Relaxed crystal structures

B4AsP3 (I-42m), relaxed in r2SCAN:
{"group": "I-42m", "cell": {"a": 4.597, "c": 9.19}, "sites": [["As", "2a", 0, 0, 0], ["P", "2b", 0, 0, 0.5], ["P", "4d", 0, 0.5, 0.25], ["B", "8i", 0.259, 0.259, 0.1281]]}

B4As3P (P-43m), relaxed in r2SCAN:
{"group": "P-43m", "cell": {"a": 4.721}, "sites": [["P", "1a", 0, 0, 0], ["As", "3c", 0, 0.5, 0.5], ["B", "4e", 0.2437, 0.2437, 0.2437]]}

BeCP2 (I-42d), relaxed in r2SCAN:
{"group": "I-42d", "cell": {"a": 4.663, "c": 8.954}, "sites": [["Be", "4a", 0, 0, 0], ["C", "4b", 0, 0, 0.5], ["P", "8d", 0.2846, 0.25, 0.125]]}

B5As4P (I-4), relaxed in r2SCAN:
{"group": "I-4", "cell": {"a": 7.483, "c": 4.733}, "sites": [["P", "2a", 0, 0, 0], ["As", "8g", 0.3996, 0.202, -0.0007], ["B", "8g", 0.1934, 0.0962, 0.2392], ["B", "2c", 0, 0.5, 0.25]]}

B4As3P (I-42m), relaxed in r2SCAN:
{"group": "I-42m", "cell": {"a": 4.721, "c": 18.878}, "sites": [["P", "4e", 0, 0, 0.1243], ["As", "4e", 0, 0, 0.3742], ["As", "4c", 0, 0.5, 0], ["As", "4d", 0, 0.5, 0.25], ["B", "8i", 0.244, 0.244, 0.0641], ["B", "8i", 0.2602, 0.2602, 0.3141]]}
